Relaxed surfaces of TiHf15Mg16N32 (P-4m2)

Miller indices refer to the conventional cell with roughly a = 8.8 Å, c = 9.1 Å. A slab's termination, or an adsorbate's site, needn't be the most stable one. Unless it was free, the lattice is the bulk crystal's, which may come from another functional.

A (100) slab (30 Hf, 32 Mg, 64 N and 2 Ti atoms), relaxed in r2SCAN with the first 64 atoms held:
128
Lattice="8.8158 0 0 0 9.1142 0 0 0 30.425" pbc="T T F"
Ti 0 0 11.908
Hf 4.408 0.002 11.908
N 2.165 0.071 11.908
N 6.651 0.071 11.908
N 0 2.096 11.908
Hf 2.182 2.247 11.908
N 4.408 2.172 11.908
Hf 6.634 2.247 11.908
N 2.187 4.451 11.908
Mg 4.408 4.545 11.908
N 6.628 4.451 11.908
Mg 0 4.557 11.908
Mg 2.198 6.884 11.908
N 4.408 6.928 11.908
Mg 6.618 6.884 11.908
N 0 7.018 11.908
Mg 2.192 0 14.1
Mg 6.623 0 14.1
Mg 0 2.23 14.105
Mg 4.408 2.278 14.108
N 2.198 2.364 14.109
N 6.618 2.364 14.109
Hf 2.194 4.557 14.102
N 4.408 4.646 14.105
Hf 6.621 4.557 14.102
N 0 4.663 14.095
N 2.201 6.75 14.106
Hf 4.408 6.832 14.109
N 6.615 6.75 14.106
Hf 0 6.867 14.089
N 0 9.044 14.073
N 4.408 9.024 14.108
Hf 4.408 0 16.316
N 2.201 0.09 16.316
N 6.615 0.09 16.316
N 0 2.186 16.316
N 4.408 2.19 16.316
Hf 2.201 2.282 16.316
Hf 6.614 2.282 16.316
N 2.198 4.468 16.316
N 6.618 4.468 16.316
Mg 0 4.569 16.316
Mg 4.408 4.557 16.316
Mg 2.2 6.836 16.316
Mg 6.616 6.836 16.316
N 0 6.943 16.316
N 4.408 6.925 16.316
Hf 0 9.113 16.316
Mg 2.192 0 18.531
Mg 6.623 0 18.531
Mg 0 2.23 18.526
Mg 4.408 2.278 18.524
N 2.198 2.364 18.523
N 6.618 2.364 18.523
Hf 2.194 4.557 18.529
N 4.408 4.646 18.526
Hf 6.621 4.557 18.529
N 0 4.663 18.536
N 2.201 6.75 18.526
Hf 4.408 6.832 18.522
N 6.615 6.75 18.526
Hf 0 6.867 18.542
N 4.408 9.024 18.523
N 0 9.044 18.559
N 2.203 0.091 7.474
N 6.613 0.091 7.474
N 0 2.187 7.472
N 4.408 2.19 7.47
N 2.2 4.452 7.546
N 6.616 4.452 7.546
Mg 0 4.588 7.506
Mg 4.408 4.58 7.5
Mg 2.202 6.816 7.501
Mg 6.614 6.816 7.501
N 4.408 6.943 7.544
Hf 2.203 2.31 7.583
Hf 6.613 2.31 7.583
N 0 6.95 7.553
Hf 0 9.089 7.596
Hf 4.408 9.085 7.587
Mg 0 2.256 9.705
N 2.199 2.341 9.674
Mg 4.408 2.299 9.703
N 6.617 2.341 9.674
Hf 2.195 4.591 9.69
N 4.408 4.646 9.737
Hf 6.62 4.591 9.69
N 0 4.661 9.748
N 2.202 6.748 9.738
N 6.614 6.748 9.738
Hf 0 6.831 9.7
Hf 4.408 6.799 9.684
N 4.408 9.047 9.676
N 0 9.058 9.702
Mg 2.192 9.093 9.711
Mg 6.624 9.093 9.711
Hf 4.408 0.031 20.742
N 2.173 0.074 20.704
N 6.642 0.074 20.704
N 0 2.091 20.702
Hf 2.186 2.216 20.74
N 4.408 2.172 20.703
Hf 6.63 2.216 20.74
Mg 4.408 4.529 20.729
Mg 0 4.564 20.724
Mg 2.194 6.901 20.727
Mg 6.622 6.901 20.727
Ti 0 0.058 20.796
N 2.193 4.473 20.759
N 6.622 4.473 20.759
N 0 6.945 20.754
N 4.408 6.903 20.762
Hf 2.199 4.521 22.839
Hf 6.616 4.521 22.839
Hf 0 6.873 22.81
Hf 4.408 6.864 22.847
N 0 9.034 22.77
Mg 2.207 0.018 22.903
Mg 6.608 0.018 22.903
Mg 0 2.234 22.91
Mg 4.408 2.245 22.93
N 2.192 2.38 22.891
N 6.624 2.38 22.891
N 0 4.661 22.929
N 4.408 9.007 22.885
N 4.408 4.647 22.95
N 2.197 6.758 22.966
N 6.619 6.758 22.966

A (112) slab (45 Hf, 48 Mg, 96 N and 3 Ti atoms), relaxed in r2SCAN:
192
Lattice="12.4674 0 0 0 15.4435 0 0 0 29.5427" pbc="T T F"
N 9.271 1.16 7.619
Hf 7.919 15.345 8.395
Mg 10.842 0.169 8.502
N 10.916 11.49 8.511
N 7.673 3.892 8.579
Hf 9.111 2.561 9.062
N 9.256 14.246 9.291
Hf 12.315 10.321 9.386
Mg 9.409 10.404 9.382
N 6.199 14.422 9.411
N 12.372 14.428 9.381
Mg 6.193 2.882 9.473
N 9.514 6.494 9.479
Hf 10.858 12.981 9.85
N 7.698 1.302 9.993
Hf 8.011 5.252 10.023
N 10.823 1.506 10.236
N 10.985 9.236 10.309
N 1.56 9.281 10.321
N 7.878 9.302 10.309
Mg 1.386 13.272 10.318
N 4.782 1.592 10.382
Mg 10.953 5.407 10.356
Hf 4.867 13.099 10.355
Mg 7.789 13.224 10.404
Ti 6.148 0.308 10.854
Hf 9.399 7.916 10.873
N 0.021 11.766 10.922
N 9.368 4.018 10.956
Hf 12.237 0.169 11.071
Mg 9.272 0.27 11.143
N 3.096 12.131 11.073
N 6.255 4.157 11.201
Mg 6.418 8.126 11.248
N 6.205 11.95 11.178
N 9.331 11.924 11.158
Mg 3.286 0.466 11.307
N 12.431 4.236 11.279
Hf 2.924 8.007 11.279
Mg 0.01 8.143 11.329
Hf 10.907 2.889 11.849
N 7.798 6.705 11.891
Hf 7.831 10.596 11.908
N 4.725 14.468 11.887
N 1.623 14.683 11.942
N 4.701 7.009 11.987
Hf 1.574 10.706 11.957
N 10.911 14.425 11.992
Hf 4.874 2.84 12.077
Mg 7.849 2.963 12.107
N 10.973 6.842 12.121
Mg 10.898 10.648 12.066
N 7.808 14.542 12.131
Mg 1.389 3.055 12.229
N 1.6 6.878 12.164
Mg 4.711 10.809 12.193
N 12.461 1.615 12.818
Hf 6.277 5.552 12.769
N 3.147 9.395 12.804
N 6.231 1.636 12.923
N 3.063 1.852 12.892
Hf 0.003 5.537 12.891
N 9.358 9.377 12.936
Hf 9.353 13.245 12.913
Hf 3.106 13.295 12.948
N 9.321 1.712 13.005
Mg 9.357 5.561 12.97
N 6.23 9.477 12.982
Mg 12.423 13.25 12.996
Mg 6.281 13.304 12.992
Mg 3.109 5.697 13.137
N 0.023 9.526 13.103
N 1.581 11.997 13.745
Hf 1.456 0.443 13.805
N 4.623 4.279 13.763
N 10.902 4.254 13.814
Hf 10.852 8.194 13.83
N 7.805 11.967 13.82
Mg 4.738 0.422 13.921
Hf 7.792 0.419 13.85
Mg 10.885 0.433 13.878
N 7.786 4.359 13.892
Hf 4.744 8.172 13.86
Mg 7.843 8.161 13.851
N 10.971 12 13.923
N 4.651 12.075 13.932
N 1.567 4.355 13.955
Mg 1.514 8.204 13.967
N 3.153 14.586 14.649
N 6.23 6.865 14.669
N 9.358 14.547 14.709
N 0.019 14.656 14.74
Hf 3.142 3.036 14.771
Mg 6.293 3.036 14.771
Hf 9.42 3.036 14.771
Mg 12.399 3.036 14.771
N 0.019 6.859 14.802
N 9.358 6.968 14.833
Mg 3.077 10.758 14.771
Hf 6.361 10.758 14.771
Mg 9.355 10.758 14.771
Ti 12.354 10.758 14.771
N 3.153 6.929 14.894
N 6.23 14.65 14.873
N 1.567 1.716 15.588
Mg 4.738 5.65 15.622
N 4.651 9.44 15.611
N 10.971 9.516 15.62
Mg 1.514 13.311 15.575
N 7.786 1.713 15.651
N 10.902 1.818 15.728
Hf 1.456 5.628 15.738
Mg 10.885 5.639 15.665
Hf 7.792 5.652 15.692
N 7.805 9.548 15.723
Hf 4.744 13.343 15.682
Hf 10.852 13.321 15.712
Mg 7.843 13.354 15.692
N 4.623 1.793 15.779
N 1.581 9.518 15.798
Mg 3.109 0.375 16.405
N 0.023 11.989 16.44
N 9.321 4.359 16.538
Mg 12.423 8.265 16.546
Mg 9.357 0.511 16.573
N 6.231 4.436 16.62
Hf 3.106 8.22 16.595
Mg 6.281 8.211 16.551
Hf 9.353 8.27 16.63
N 6.23 12.039 16.561
N 9.358 12.138 16.607
Hf 0.003 0.535 16.651
N 3.063 4.22 16.65
N 12.461 4.457 16.725
N 3.147 12.12 16.739
Hf 6.277 0.52 16.774
Mg 1.389 3.016 17.314
Mg 7.849 3.109 17.436
N 7.808 6.973 17.412
Mg 4.711 10.706 17.35
N 1.6 14.637 17.379
N 10.973 14.673 17.421
Hf 4.874 3.232 17.466
Mg 10.898 10.867 17.477
N 1.623 6.832 17.601
N 10.911 7.09 17.55
Hf 1.574 10.81 17.586
Hf 7.831 10.919 17.635
N 4.701 14.506 17.556
Hf 10.907 3.183 17.694
N 4.725 7.048 17.656
N 7.798 14.811 17.652
Mg 3.286 5.606 18.236
Mg 0.01 13.372 18.214
N 12.431 1.836 18.263
N 6.255 1.915 18.342
Mg 6.418 13.39 18.294
Hf 2.924 13.509 18.263
Mg 9.272 5.801 18.4
N 6.205 9.566 18.365
N 9.331 9.592 18.385
Hf 12.237 5.903 18.472
N 3.096 9.384 18.47
N 9.368 2.054 18.587
N 0.021 9.75 18.62
Ti 6.148 5.764 18.689
Hf 9.399 13.599 18.67
Mg 7.789 8.291 19.139
Mg 10.953 0.665 19.187
N 4.782 4.479 19.161
Mg 1.386 8.243 19.225
Hf 4.867 8.416 19.188
N 1.56 12.234 19.222
N 7.878 12.214 19.234
N 10.985 12.279 19.233
N 10.823 4.566 19.307
Hf 8.011 0.819 19.52
N 7.698 4.77 19.55
Hf 10.858 8.535 19.693
Mg 6.193 3.19 20.069
N 6.199 7.094 20.131
N 9.514 15.021 20.064
N 12.372 7.088 20.162
Mg 9.409 11.111 20.161
Hf 12.315 11.195 20.157
N 9.256 7.269 20.251
Hf 9.111 3.511 20.481
N 7.673 2.18 20.964
Mg 10.842 5.902 21.041
N 10.916 10.025 21.032
Hf 7.919 6.17 21.147
N 9.271 4.912 21.924

A (100) slab (30 Hf, 32 Mg, 64 N and 2 Ti atoms), relaxed in r2SCAN with the first 64 atoms held:
128
Lattice="8.8158 0 0 0 9.1142 0 0 0 30.4664" pbc="T T F"
Hf 4.408 0 11.908
N 2.201 0.09 11.908
N 6.615 0.09 11.908
N 0 2.186 11.908
N 4.408 2.19 11.908
Hf 2.201 2.282 11.908
Hf 6.614 2.282 11.908
N 2.198 4.468 11.908
N 6.618 4.468 11.908
Mg 0 4.569 11.908
Mg 4.408 4.557 11.908
Mg 2.2 6.836 11.908
Mg 6.616 6.836 11.908
N 0 6.943 11.908
N 4.408 6.925 11.908
Hf 0 9.113 11.908
Mg 2.192 0 14.123
Mg 6.623 0 14.123
Mg 0 2.23 14.118
Mg 4.408 2.278 14.116
N 2.198 2.364 14.115
N 6.618 2.364 14.115
Hf 2.194 4.557 14.121
N 4.408 4.646 14.118
Hf 6.621 4.557 14.121
N 0 4.663 14.128
N 2.201 6.75 14.118
Hf 4.408 6.832 14.114
N 6.615 6.75 14.118
Hf 0 6.867 14.134
N 4.408 9.024 14.115
N 0 9.044 14.151
Ti 0 0 16.316
Hf 4.408 0.002 16.316
N 2.165 0.071 16.316
N 6.651 0.071 16.316
N 0 2.096 16.316
Hf 2.182 2.247 16.316
N 4.408 2.172 16.316
Hf 6.634 2.247 16.316
N 2.187 4.451 16.316
Mg 4.408 4.545 16.316
N 6.628 4.451 16.316
Mg 0 4.557 16.316
Mg 2.198 6.884 16.316
N 4.408 6.928 16.316
Mg 6.618 6.884 16.316
N 0 7.018 16.316
Mg 2.192 0 18.508
Mg 6.623 0 18.508
Mg 0 2.23 18.513
Mg 4.408 2.278 18.515
N 2.198 2.364 18.517
N 6.618 2.364 18.517
Hf 2.194 4.557 18.51
N 4.408 4.646 18.513
Hf 6.621 4.557 18.51
N 0 4.663 18.503
N 2.201 6.75 18.514
Hf 4.408 6.832 18.517
N 6.615 6.75 18.514
Hf 0 6.867 18.497
N 0 9.044 18.481
N 4.408 9.024 18.516
N 2.169 0.072 7.514
N 6.647 0.072 7.514
N 0 2.11 7.497
N 4.408 2.165 7.454
N 2.175 4.424 7.524
N 6.641 4.424 7.524
Mg 0 4.526 7.491
Mg 4.408 4.568 7.47
Mg 2.186 6.905 7.496
Mg 6.63 6.905 7.496
N 4.408 6.952 7.53
Hf 2.174 2.262 7.579
Hf 6.642 2.262 7.579
N 0 7.098 7.565
Hf 4.408 9.093 7.588
Ti 0 9.081 7.718
Mg 0 2.281 9.704
N 2.201 2.34 9.67
Mg 4.408 2.302 9.689
N 6.615 2.34 9.67
Hf 2.201 4.587 9.655
N 4.408 4.643 9.709
Hf 6.615 4.587 9.655
N 0 4.66 9.71
N 2.202 6.745 9.725
N 6.614 6.745 9.725
Hf 0 6.814 9.681
Hf 4.408 6.798 9.672
N 4.408 9.046 9.674
N 0 9.061 9.673
Mg 2.207 9.095 9.703
Mg 6.609 9.095 9.703
Hf 4.408 0.034 20.744
N 2.203 0.091 20.694
N 6.613 0.091 20.694
N 0 2.187 20.696
Hf 2.203 2.247 20.746
N 4.408 2.189 20.696
Hf 6.613 2.247 20.746
Mg 0 4.544 20.723
Mg 4.408 4.538 20.726
Mg 2.202 6.857 20.727
Mg 6.614 6.857 20.727
Hf 0 0.032 20.751
N 2.201 4.493 20.757
N 6.614 4.493 20.757
N 0 6.909 20.755
N 4.408 6.902 20.758
Hf 2.204 4.529 22.848
Hf 6.612 4.529 22.848
Hf 0 6.864 22.847
Hf 4.408 6.867 22.849
Mg 2.206 0.024 22.934
Mg 6.61 0.024 22.934
Mg 0 2.26 22.934
Mg 4.408 2.258 22.934
N 2.203 2.388 22.89
N 6.613 2.388 22.89
N 0 9.01 22.882
N 4.408 9.008 22.888
N 4.408 4.649 22.961
N 0 4.651 22.96
N 2.203 6.748 22.964
N 6.612 6.748 22.964

A (001) slab (30 Hf, 32 Mg, 64 N and 2 Ti atoms), relaxed in r2SCAN with the first 64 atoms held:
128
Lattice="8.8158 0 0 0 8.8158 0 0 0 31.1411" pbc="T T F"
N 0 0 11.96
N 4.408 0 12.049
N 0 4.408 12.035
Mg 2.198 0 12.094
Mg 6.618 0 12.094
Hf 0 2.182 12.111
Hf 4.408 2.201 12.145
Mg 2.2 4.408 12.142
N 4.408 4.408 12.053
Mg 6.616 4.408 12.142
Hf 0 6.634 12.111
Hf 4.408 6.614 12.145
N 2.201 2.198 12.227
N 6.615 2.198 12.227
N 2.201 6.618 12.227
N 6.615 6.618 12.227
N 0 2.187 14.314
N 4.408 2.198 14.332
N 0 6.628 14.314
N 4.408 6.618 14.332
Mg 0 0 14.421
Mg 4.408 0 14.433
Hf 2.194 2.194 14.421
Hf 6.621 2.194 14.421
Mg 0 4.408 14.409
Mg 4.408 4.408 14.421
Hf 2.194 6.621 14.421
Hf 6.621 6.621 14.421
N 2.187 0 14.527
N 6.628 0 14.527
N 2.198 4.408 14.509
N 6.618 4.408 14.509
N 2.198 2.201 16.614
N 6.618 2.201 16.614
N 2.198 6.615 16.614
N 6.618 6.615 16.614
Hf 2.182 0 16.731
Hf 6.634 0 16.731
Mg 0 2.198 16.748
Mg 4.408 2.2 16.7
Hf 2.201 4.408 16.696
Hf 6.614 4.408 16.696
Mg 0 6.618 16.748
Mg 4.408 6.616 16.7
N 4.408 0 16.806
N 0 4.408 16.792
N 4.408 4.408 16.788
N 0 0 16.882
N 2.165 0 18.907
N 6.651 0 18.907
N 2.201 4.408 18.888
N 6.615 4.408 18.888
Ti 0 0 18.978
Hf 4.408 0 18.976
N 0 2.165 19.048
Mg 2.192 2.192 18.978
Mg 6.623 2.192 18.978
Hf 0 4.408 18.979
Hf 4.408 4.408 18.978
Mg 2.192 6.623 18.978
Mg 6.623 6.623 18.978
N 0 6.651 19.048
N 4.408 2.201 19.067
N 4.408 6.615 19.067
N 2.195 2.195 7.484
N 6.62 2.195 7.484
N 2.195 6.621 7.484
N 6.62 6.621 7.484
Mg 4.408 2.199 7.613
Hf 2.2 4.408 7.621
Hf 6.616 4.408 7.621
Mg 4.408 6.617 7.613
Hf 2.193 0 7.666
N 4.408 0 7.729
Hf 6.623 0 7.666
Mg 0 2.203 7.662
N 0 4.408 7.704
N 4.408 4.408 7.697
Mg 0 6.613 7.662
N 0 0 7.835
N 2.172 0 9.747
N 6.643 0 9.747
N 2.202 4.408 9.711
N 6.614 4.408 9.711
Ti 0 0 9.836
Mg 2.191 2.192 9.82
Mg 6.625 2.192 9.82
Mg 2.191 6.624 9.82
Mg 6.625 6.624 9.82
Hf 4.408 0 9.865
N 0 2.172 9.946
Hf 0 4.408 9.858
Hf 4.408 4.408 9.855
N 0 6.644 9.946
N 4.408 2.203 9.968
N 4.408 6.613 9.968
N 0 0 21.053
N 4.408 0 21.15
N 0 4.408 21.136
Hf 0 2.178 21.232
N 4.408 4.408 21.15
Hf 0 6.638 21.232
Mg 2.198 0 21.263
Mg 6.618 0 21.263
Hf 4.408 2.203 21.263
Mg 2.198 4.408 21.301
Mg 6.617 4.408 21.301
Hf 4.408 6.613 21.263
N 2.201 2.198 21.394
N 6.615 2.198 21.394
N 2.201 6.617 21.394
N 6.615 6.617 21.394
N 0 2.191 23.396
N 4.408 2.202 23.411
N 0 6.625 23.396
N 4.408 6.613 23.411
Mg 4.408 0 23.508
Hf 2.198 2.2 23.486
Hf 6.618 2.2 23.486
Mg 0 4.408 23.488
Mg 4.408 4.408 23.511
Hf 2.198 6.615 23.486
Hf 6.618 6.615 23.486
Mg 0 0 23.553
N 2.196 0 23.645
N 6.619 0 23.645
N 2.197 4.408 23.634
N 6.618 4.408 23.634

A (201) slab (45 Hf, 48 Mg, 96 N and 3 Ti atoms), relaxed in r2SCAN with the first 64 atoms held:
192
Lattice="8.8158 0 0 0 20.2482 0 0 0 25.9498" pbc="T T F"
Mg 2.2 4.235 11.495
Mg 6.616 4.235 11.495
N 0 4.331 11.542
N 4.408 4.315 11.534
Mg 0 9.256 11.468
Mg 4.408 9.298 11.491
N 2.198 9.375 11.529
N 6.618 9.375 11.529
Mg 2.198 14.402 11.516
N 4.408 14.442 11.535
Mg 6.618 14.402 11.516
Mg 0 19.374 11.48
Mg 4.408 19.418 11.499
N 2.198 19.496 11.535
N 6.618 19.496 11.535
N 0 14.523 11.574
Hf 2.194 1.22 12.496
Hf 6.621 1.22 12.496
N 0 1.312 12.548
N 4.408 1.301 12.531
Hf 0 6.284 12.486
Hf 4.408 6.286 12.487
N 2.201 6.367 12.526
N 6.615 6.367 12.526
Hf 2.194 11.352 12.478
N 4.408 11.43 12.52
Hf 6.621 11.352 12.478
N 0 11.451 12.518
Ti 0 16.41 12.487
Hf 4.408 16.411 12.488
N 2.165 16.473 12.518
N 6.651 16.473 12.518
N 2.201 3.196 13.447
N 6.615 3.196 13.447
N 0 8.253 13.439
N 4.408 8.257 13.44
N 2.201 13.325 13.437
N 6.615 13.325 13.437
N 0 18.297 13.4
N 4.408 18.365 13.433
Hf 0 3.294 13.513
Hf 4.408 3.271 13.48
Hf 2.201 8.34 13.481
Hf 6.614 8.34 13.481
Hf 0 13.437 13.473
Hf 4.408 13.397 13.475
Hf 2.182 18.433 13.465
Hf 6.634 18.433 13.465
N 2.187 0.169 14.425
N 6.628 0.169 14.425
N 4.408 5.244 14.435
N 2.198 10.309 14.433
N 6.618 10.309 14.433
N 0 15.404 14.405
N 4.408 15.371 14.429
Mg 0 0.264 14.471
Mg 4.408 0.253 14.466
N 0 5.246 14.475
Mg 2.192 5.321 14.482
Mg 6.623 5.321 14.482
Mg 0 10.399 14.476
Mg 4.408 10.388 14.471
Mg 2.192 15.455 14.461
Mg 6.623 15.455 14.461
N 2.202 1.276 7.64
N 6.614 1.276 7.64
N 4.408 6.348 7.639
Mg 0 11.406 7.646
N 2.196 11.392 7.637
N 6.62 11.392 7.637
N 4.408 16.455 7.645
Mg 0 1.315 7.659
Mg 4.408 1.314 7.66
Mg 2.184 6.421 7.68
Mg 6.632 6.421 7.68
N 0 6.47 7.724
Mg 4.408 11.428 7.666
N 0 16.454 7.659
Mg 2.201 16.492 7.67
Mg 6.615 16.492 7.67
N 0 3.211 8.589
N 4.408 3.19 8.602
N 2.176 8.232 8.636
N 6.639 8.232 8.636
N 0 13.301 8.628
N 4.408 13.303 8.609
N 2.201 18.367 8.615
N 6.614 18.367 8.615
Hf 2.203 3.052 8.654
Hf 6.612 3.052 8.654
Hf 4.408 8.119 8.664
Hf 2.197 13.161 8.662
Hf 6.619 13.161 8.662
Hf 0 18.219 8.682
Hf 4.408 18.226 8.663
Ti 0 8.057 8.762
N 0 0.049 9.419
Hf 2.203 0.076 9.386
N 4.408 0.051 9.419
Hf 6.613 0.076 9.386
N 2.198 5.119 9.414
Hf 4.408 5.147 9.375
N 6.617 5.119 9.414
Hf 0 5.154 9.409
N 0 10.098 9.39
Hf 2.173 10.173 9.369
N 4.408 10.167 9.412
Hf 6.643 10.173 9.369
N 2.202 15.234 9.43
N 6.613 15.234 9.43
Hf 0 15.264 9.42
Hf 4.408 15.252 9.39
N 2.197 2.135 10.481
N 6.618 2.135 10.481
N 0 7.204 10.476
N 4.408 7.191 10.484
N 2.191 12.247 10.482
N 6.625 12.247 10.482
Mg 4.408 12.293 10.547
N 0 17.302 10.524
N 4.408 17.312 10.488
Mg 0 2.185 10.562
Mg 4.408 2.189 10.558
Mg 2.209 7.255 10.556
Mg 6.606 7.255 10.556
Mg 0 12.297 10.553
Mg 2.191 17.356 10.565
Mg 6.624 17.356 10.565
Mg 2.193 2.351 15.425
Mg 6.623 2.351 15.425
Mg 0 7.314 15.391
Mg 4.408 7.371 15.411
Mg 2.201 12.431 15.409
Mg 6.615 12.431 15.409
Mg 0 17.443 15.378
Mg 4.408 17.496 15.404
N 0 2.39 15.492
N 4.408 2.368 15.488
N 2.2 7.42 15.487
N 6.616 7.42 15.487
N 0 12.498 15.492
N 4.408 12.486 15.487
N 2.198 17.553 15.482
N 6.618 17.553 15.482
N 2.171 4.434 16.533
N 6.645 4.434 16.533
N 2.203 14.572 16.548
N 6.613 14.572 16.548
N 4.408 19.645 16.543
N 0 19.666 16.549
Ti 0 4.436 16.648
Hf 4.408 4.418 16.561
N 0 9.502 16.562
Hf 2.198 9.468 16.588
N 4.408 9.495 16.561
Hf 6.618 9.468 16.588
Hf 0 14.539 16.592
Hf 4.408 14.545 16.578
Hf 2.196 19.617 16.571
Hf 6.62 19.617 16.571
Hf 0 1.489 17.287
Hf 4.408 1.455 17.312
N 0 6.291 17.342
Hf 2.193 6.481 17.297
Hf 6.622 6.481 17.297
Hf 0 11.571 17.316
Hf 4.408 11.568 17.312
Hf 2.202 16.642 17.309
Hf 6.613 16.642 17.309
N 2.196 1.327 17.37
N 6.62 1.327 17.37
N 4.408 6.357 17.354
N 2.203 11.425 17.369
N 6.612 11.425 17.369
N 0 16.5 17.361
N 4.408 16.501 17.359
N 0 3.329 18.245
Mg 2.209 3.216 18.276
N 4.408 3.235 18.319
Mg 6.607 3.216 18.276
Mg 0 8.214 18.303
Mg 4.408 8.219 18.305
N 2.187 8.251 18.326
N 6.629 8.251 18.326
N 0 13.35 18.328
Mg 2.209 13.305 18.307
N 4.408 13.345 18.325
Mg 6.607 13.305 18.307
Mg 0 18.382 18.296
N 2.202 18.418 18.319
Mg 4.408 18.378 18.298
N 6.613 18.418 18.319
